Relaxed structures: Cmce Bi2TeO6(010) on Fd-3m C(100)

2 cells of Bi2TeO6(010) on 9 of C(100), with [10-1] along [011]; the film is strained by −0.4% and −0.7% in the plane and +1.1% along its normal. The learned potential PET-MAD placed the film on the substrate, for up to three pairs of terminations. DFT then relaxed up to 6 Å on each side of the interface, with the rest of the substrate held and the rest of the film rigid, and the same atoms of each slab alone.

The interface (24 Bi, 144 C, 18 H, 72 O and 12 Te atoms), relaxed in r2SCAN+rVV10:
270
Lattice="7.5494 0 0 0 7.5494 0 0 0 53.76" pbc="T T F"
H 2.271 1.26 6.579
H 4.787 1.26 6.579
H 7.304 1.26 6.579
H 2.271 3.776 6.579
H 4.787 3.776 6.579
H 7.304 3.776 6.579
H 2.271 6.293 6.579
H 4.787 6.293 6.579
H 7.304 6.293 6.579
H 1.154 1.255 7.344
H 3.671 1.255 7.344
H 6.187 1.255 7.344
H 1.154 3.772 7.344
H 3.671 3.772 7.344
H 6.187 3.772 7.344
H 1.154 6.288 7.344
H 3.671 6.288 7.344
H 6.187 6.288 7.344
C 0.148 1.259 7.596
C 2.665 1.259 7.596
C 5.181 1.259 7.596
C 0.148 3.775 7.596
C 2.665 3.775 7.596
C 5.181 3.775 7.596
C 0.148 6.292 7.596
C 2.665 6.292 7.596
C 5.181 6.292 7.596
C 2.511 0.001 8.431
C 5.028 0.001 8.431
C 7.544 0.001 8.431
C 2.511 2.517 8.431
C 5.028 2.517 8.431
C 7.544 2.517 8.431
C 2.511 5.034 8.431
C 5.028 5.034 8.431
C 7.544 5.034 8.431
C 1.256 0 9.33
C 3.773 0 9.33
C 6.289 0 9.33
C 1.256 2.517 9.33
C 3.773 2.517 9.33
C 6.289 2.517 9.33
C 1.256 5.033 9.33
C 3.773 5.033 9.33
C 6.289 5.033 9.33
C 1.259 1.258 10.214
C 3.775 1.258 10.214
C 6.292 1.258 10.214
C 1.259 3.775 10.214
C 3.775 3.775 10.214
C 6.292 3.775 10.214
C 1.259 6.291 10.214
C 3.775 6.291 10.214
C 6.292 6.291 10.214
C 0 1.258 11.102
C 2.516 1.258 11.102
C 5.033 1.258 11.102
C 0 3.774 11.102
C 2.516 3.774 11.102
C 5.033 3.774 11.102
C 0 6.291 11.102
C 2.516 6.291 11.102
C 5.033 6.291 11.102
C 0 0 11.987
C 2.517 0 11.987
C 5.033 0 11.987
C 0 2.517 11.987
C 2.517 2.517 11.987
C 5.033 2.517 11.987
C 0 5.033 11.987
C 2.517 5.033 11.987
C 5.033 5.033 11.987
C 1.258 0 12.877
C 3.775 0 12.877
C 6.291 0 12.877
C 1.258 2.517 12.877
C 3.775 2.517 12.877
C 6.291 2.517 12.877
C 1.258 5.033 12.877
C 3.775 5.033 12.877
C 6.291 5.033 12.877
C 1.258 1.258 13.767
C 3.775 1.258 13.767
C 6.291 1.258 13.767
C 1.258 3.775 13.767
C 3.775 3.775 13.767
C 6.291 3.775 13.767
C 1.258 6.291 13.767
C 3.775 6.291 13.767
C 6.291 6.291 13.767
C 0 1.258 14.656
C 2.517 1.258 14.656
C 5.033 1.258 14.656
C 0 3.775 14.656
C 2.517 3.775 14.656
C 5.033 3.775 14.656
C 0 6.291 14.656
C 2.517 6.291 14.656
C 5.033 6.291 14.656
C 0 0 15.546
C 2.517 0 15.546
C 5.033 0 15.546
C 0 2.517 15.546
C 2.517 2.517 15.546
C 5.033 2.517 15.546
C 0 5.033 15.546
C 2.517 5.033 15.546
C 5.033 5.033 15.546
C 1.258 0 16.436
C 3.775 0 16.436
C 6.291 0 16.436
C 1.258 2.517 16.436
C 3.775 2.517 16.436
C 6.291 2.517 16.436
C 1.258 5.033 16.436
C 3.775 5.033 16.436
C 6.291 5.033 16.436
C 1.258 1.27 17.34
C 3.776 1.252 17.327
C 6.286 1.261 17.314
C 1.256 3.763 17.34
C 3.775 3.781 17.328
C 6.289 3.771 17.314
C 1.254 6.291 17.339
C 3.772 6.291 17.319
C 6.293 6.291 17.307
C 5.038 1.245 18.191
C 7.539 1.278 18.218
C 5.039 3.791 18.189
C 7.54 3.751 18.221
C 2.518 6.291 18.241
C 5.038 6.289 18.169
C 7.535 6.288 18.217
C 2.519 1.26 18.25
C 2.517 3.77 18.252
C 5.037 2.519 19.02
C 2.523 0.002 19.144
C 7.527 0.053 19.079
C 2.523 5.029 19.145
C 7.524 4.976 19.082
C 5.056 5.092 19.064
C 5.054 7.488 19.06
C 2.55 2.515 19.173
C 7.506 2.513 19.16
C 3.846 0.006 20.001
C 6.286 0 19.997
C 3.872 2.521 20.013
C 6.194 2.516 20.021
C 1.205 5.038 20.02
C 3.847 5.034 20.005
C 6.286 5.03 20.002
C 1.207 7.54 20.021
C 1.26 2.515 20.101
C 4.222 1.249 20.79
C 5.85 1.237 20.794
C 4.229 3.792 20.799
C 5.845 3.793 20.798
C 0.814 6.287 20.799
C 3.712 6.295 20.811
C 6.74 6.29 20.837
C 1.222 1.22 20.887
C 1.218 3.808 20.889
O 3.361 6.296 21.981
O 1.154 1.128 22.115
O 1.163 3.897 22.117
O 6.422 6.287 22.191
Bi 4.997 1.015 22.966
Bi 4.992 4 22.975
Bi 0.887 6.29 23.108
Bi 1.474 2.493 24.323
O 2.933 0.382 24.644
O 7.118 0.999 24.579
O 7.38 4.054 24.66
O 2.663 4.587 24.674
O 3.522 2.555 26.013
O 5.087 4.851 25.972
O 7.397 6.356 26.045
Te 6.991 0.7 26.447
O 1.287 1.379 26.353
Te 3.184 0.664 26.461
Te 3.22 4.483 26.457
Te 6.961 4.474 26.457
O 5.096 0.282 26.64
O 6.507 2.576 26.832
O 2.869 6.348 26.917
O 1.308 4.128 26.966
O 7.351 0.43 28.281
O 2.893 0.968 28.282
O 3.577 4.205 28.281
O 6.668 4.743 28.282
Bi 1.368 2.512 29.337
Bi 5.043 2.599 29.338
Bi 5.143 6.286 29.337
Bi 1.268 6.374 29.338
O 1.334 0.671 30.6
O 3.207 2.554 30.594
O 5.109 4.446 30.6
O 6.982 6.329 30.594
O 5.11 0.668 30.68
O 6.984 2.563 30.673
O 1.335 4.443 30.68
O 3.21 6.338 30.673
Bi 3.271 0.628 31.938
Bi 6.951 0.717 31.931
Bi 7.045 4.403 31.938
Bi 3.176 4.492 31.931
O 5.412 2.244 33.004
O 0.945 2.794 32.998
O 1.637 6.019 33.004
O 4.72 6.569 32.998
O 3.199 2.811 34.329
O 6.974 6.585 34.329
O 1.572 0.662 34.404
O 5.346 4.436 34.404
Te 1.321 2.552 34.812
Te 5.089 2.551 34.809
Te 1.314 6.325 34.809
Te 5.095 6.327 34.812
O 4.816 0.667 35.218
O 1.042 4.442 35.218
O 6.983 2.283 35.28
O 3.208 6.058 35.28
O 1.689 2.317 36.62
O 4.78 2.856 36.621
O 5.464 6.092 36.62
O 1.006 6.63 36.621
Bi 7.03 0.625 37.676
Bi 3.155 0.712 37.678
Bi 3.256 4.399 37.676
Bi 6.93 4.487 37.678
O 1.319 0.667 38.934
O 3.221 2.558 38.939
O 5.094 4.442 38.934
O 6.996 6.333 38.939
O 5.097 0.676 39.012
O 6.997 2.555 39.019
O 1.322 4.451 39.012
O 3.223 6.33 39.019
Bi 5.158 2.516 40.277
Bi 1.289 2.604 40.271
Bi 1.383 6.29 40.277
Bi 5.063 6.379 40.271
O 3.525 0.357 41.343
O 6.607 0.907 41.337
O 7.299 4.132 41.343
O 2.833 4.682 41.337
O 1.32 1.007 42.656
O 3.56 2.554 42.686
O 5.095 4.782 42.656
O 7.335 6.329 42.686
Te 3.212 0.676 43.167
Te 6.988 0.661 43.164
Te 3.214 4.436 43.164
Te 6.987 4.45 43.167
O 5.111 0.319 43.708
O 6.632 2.567 43.665
O 1.336 4.094 43.708
O 2.858 6.342 43.665
O 7.506 0.351 44.961
O 2.876 1.174 44.963
O 3.731 4.126 44.961
O 6.651 4.949 44.963
Bi 1.315 2.151 46.256
Bi 4.686 2.557 46.253
Bi 5.09 5.925 46.256
Bi 0.912 6.332 46.253
O 1.618 0.413 47.288
O 2.95 2.853 47.287
O 5.393 4.188 47.288
O 6.725 6.628 47.287

The slab of Fd-3m C(100) alone (144 C and 18 H atoms), relaxed in r2SCAN+rVV10:
162
Lattice="7.5494 0 0 0 7.5494 0 0 0 28" pbc="T T F"
H 2.271 1.26 6.854
H 4.787 1.26 6.854
H 7.304 1.26 6.854
H 2.271 3.776 6.854
H 4.787 3.776 6.854
H 7.304 3.776 6.854
H 2.271 6.293 6.854
H 4.787 6.293 6.854
H 7.304 6.293 6.854
H 1.154 1.255 7.619
H 3.671 1.255 7.619
H 6.187 1.255 7.619
H 1.154 3.772 7.619
H 3.671 3.772 7.619
H 6.187 3.772 7.619
H 1.154 6.288 7.619
H 3.671 6.288 7.619
H 6.187 6.288 7.619
C 0.148 1.259 7.871
C 2.665 1.259 7.871
C 5.181 1.259 7.871
C 0.148 3.775 7.871
C 2.665 3.775 7.871
C 5.181 3.775 7.871
C 0.148 6.292 7.871
C 2.665 6.292 7.871
C 5.181 6.292 7.871
C 2.511 0.001 8.706
C 5.028 0.001 8.706
C 7.544 0.001 8.706
C 2.511 2.517 8.706
C 5.028 2.517 8.706
C 7.544 2.517 8.706
C 2.511 5.034 8.706
C 5.028 5.034 8.706
C 7.544 5.034 8.706
C 1.256 0 9.605
C 3.773 0 9.605
C 6.289 0 9.605
C 1.256 2.517 9.605
C 3.773 2.517 9.605
C 6.289 2.517 9.605
C 1.256 5.033 9.605
C 3.773 5.033 9.605
C 6.289 5.033 9.605
C 1.259 1.258 10.488
C 3.775 1.258 10.488
C 6.292 1.258 10.488
C 1.259 3.775 10.488
C 3.775 3.775 10.488
C 6.292 3.775 10.488
C 1.259 6.291 10.488
C 3.775 6.291 10.488
C 6.292 6.291 10.488
C 0 1.258 11.376
C 2.516 1.258 11.376
C 5.033 1.258 11.376
C 0 3.774 11.376
C 2.516 3.774 11.376
C 5.033 3.774 11.376
C 0 6.291 11.376
C 2.516 6.291 11.376
C 5.033 6.291 11.376
C 0 0 12.262
C 2.517 0 12.262
C 5.033 0 12.262
C 0 2.517 12.262
C 2.517 2.517 12.262
C 5.033 2.517 12.262
C 0 5.033 12.262
C 2.517 5.033 12.262
C 5.033 5.033 12.262
C 1.258 0 13.152
C 3.775 0 13.152
C 6.291 0 13.152
C 1.258 2.517 13.152
C 3.775 2.517 13.152
C 6.291 2.517 13.152
C 1.258 5.033 13.152
C 3.775 5.033 13.152
C 6.291 5.033 13.152
C 1.258 1.258 14.042
C 3.775 1.258 14.042
C 6.291 1.258 14.042
C 1.258 3.775 14.042
C 3.775 3.775 14.042
C 6.291 3.775 14.042
C 1.258 6.291 14.042
C 3.775 6.291 14.042
C 6.291 6.291 14.042
C 0 1.258 14.931
C 2.517 1.258 14.931
C 5.033 1.258 14.931
C 0 3.775 14.931
C 2.517 3.775 14.931
C 5.033 3.775 14.931
C 0 6.291 14.931
C 2.517 6.291 14.931
C 5.033 6.291 14.931
C 0 0 15.821
C 2.517 0 15.821
C 5.033 0 15.821
C 0 2.517 15.821
C 2.517 2.517 15.821
C 5.033 2.517 15.821
C 0 5.033 15.821
C 2.517 5.033 15.821
C 5.033 5.033 15.821
C 1.258 0 16.711
C 3.775 0 16.711
C 6.291 0 16.711
C 1.258 2.517 16.711
C 3.775 2.517 16.711
C 6.291 2.517 16.711
C 1.258 5.033 16.711
C 3.775 5.033 16.711
C 6.291 5.033 16.711
C 1.269 1.258 17.579
C 3.772 1.258 17.637
C 6.285 1.258 17.585
C 1.272 3.775 17.579
C 3.769 3.774 17.639
C 6.285 3.775 17.586
C 1.27 6.291 17.579
C 3.77 6.291 17.638
C 6.287 6.291 17.587
C 0.005 1.263 18.402
C 0.006 3.779 18.401
C 0.007 6.294 18.403
C 2.499 1.258 18.536
C 5.042 1.259 18.547
C 2.499 3.775 18.542
C 5.04 3.773 18.547
C 2.499 6.293 18.54
C 5.041 6.29 18.549
C 0.012 0.004 19.23
C 0.009 2.521 19.23
C 0.012 5.036 19.232
C 2.482 0.002 19.454
C 5.087 0.001 19.461
C 2.479 2.514 19.453
C 5.083 2.516 19.463
C 2.481 5.035 19.453
C 5.085 5.03 19.462
C 1.159 0.002 20.271
C 6.408 0.003 20.278
C 1.156 2.519 20.271
C 6.405 2.518 20.278
C 1.16 5.036 20.272
C 6.407 5.035 20.277
C 3.721 2.517 20.396
C 3.722 5.032 20.393
C 3.724 7.548 20.394
C 0.699 1.26 20.969
C 6.868 1.261 20.957
C 0.702 3.778 20.969
C 6.87 3.775 20.954
C 0.704 6.293 20.971
C 6.872 6.294 20.955
C 4.006 1.258 21.161
C 4.009 3.776 21.162
C 4.01 6.289 21.16

The strained slab of Cmce Bi2TeO6(010) alone (24 Bi, 72 O and 12 Te atoms), relaxed in r2SCAN+rVV10:
108
Lattice="7.5494 0 0 0 7.5494 0 0 0 38.4" pbc="T T F"
O 6.485 2.131 6.745
O 1.16 4.173 6.714
O 3.504 6.004 6.872
Bi 5.092 0.579 7.478
O 6.174 6.317 7.467
Bi 4.929 4.686 7.703
Bi 0.66 2.456 7.801
Bi 1.577 5.882 7.76
O 3.452 0.169 9.1
O 6.504 1.01 9.122
O 7.268 4.022 9.056
O 2.774 4.557 9.054
O 5.038 4.72 10.297
O 1.238 0.963 10.419
O 3.538 2.483 10.487
O 7.321 6.235 10.477
Te 3.145 0.598 10.876
Te 6.922 0.581 10.898
Te 3.15 4.354 10.898
Te 6.942 4.359 10.888
O 6.611 2.497 11.35
O 1.281 4.021 11.343
O 2.807 6.238 11.306
O 5.051 0.256 11.378
O 7.307 0.355 12.709
O 2.849 0.893 12.71
O 3.532 4.13 12.709
O 6.623 4.668 12.71
Bi 1.324 2.437 13.765
Bi 4.998 2.524 13.766
Bi 5.098 6.211 13.765
Bi 1.224 6.299 13.766
O 1.289 0.596 15.027
O 3.162 2.479 15.022
O 5.064 4.37 15.027
O 6.937 6.254 15.022
O 5.066 0.593 15.108
O 6.94 2.488 15.101
O 1.291 4.368 15.108
O 3.165 6.263 15.101
Bi 3.226 0.553 16.366
Bi 6.906 0.642 16.359
Bi 7.001 4.328 16.366
Bi 3.132 4.417 16.359
O 5.368 2.169 17.431
O 0.901 2.719 17.426
O 1.593 5.944 17.431
O 4.676 6.494 17.426
O 1.527 0.587 18.832
O 3.155 2.735 18.757
O 5.302 4.361 18.832
O 6.929 6.51 18.757
Te 1.276 2.477 19.239
Te 5.044 2.476 19.236
Te 1.27 6.25 19.236
Te 5.051 6.252 19.239
O 4.772 0.592 19.646
O 0.997 4.367 19.646
O 6.938 2.208 19.708
O 3.164 5.983 19.708
O 1.645 2.242 21.048
O 4.736 2.78 21.049
O 5.42 6.017 21.048
O 0.961 6.555 21.049
Bi 6.986 0.549 22.104
Bi 3.111 0.637 22.105
Bi 3.211 4.324 22.104
Bi 6.886 4.412 22.105
O 1.275 0.592 23.361
O 5.053 0.601 23.44
O 3.177 2.483 23.366
O 6.953 2.48 23.447
O 1.278 4.376 23.44
O 5.05 4.367 23.361
O 3.178 6.255 23.447
O 6.951 6.258 23.366
Bi 5.114 2.44 24.705
Bi 1.244 2.529 24.698
Bi 1.339 6.215 24.705
Bi 5.019 6.304 24.698
O 3.48 0.282 25.771
O 6.563 0.832 25.765
O 7.255 4.057 25.771
O 2.788 4.607 25.765
O 1.276 0.932 27.084
O 3.516 2.479 27.114
O 5.051 4.706 27.084
O 7.29 6.254 27.114
Te 3.168 0.601 27.595
Te 6.944 0.586 27.592
Te 3.169 4.361 27.592
Te 6.942 4.375 27.595
O 5.067 0.244 28.136
O 6.588 2.492 28.093
O 1.292 4.019 28.136
O 2.813 6.267 28.093
O 7.461 0.276 29.389
O 2.832 1.099 29.391
O 3.686 4.051 29.389
O 6.606 4.874 29.391
Bi 1.271 2.076 30.684
Bi 4.642 2.482 30.681
Bi 5.046 5.85 30.684
Bi 0.867 6.256 30.681
O 1.573 0.338 31.716
O 2.906 2.778 31.715
O 5.348 4.113 31.716
O 6.681 6.553 31.715
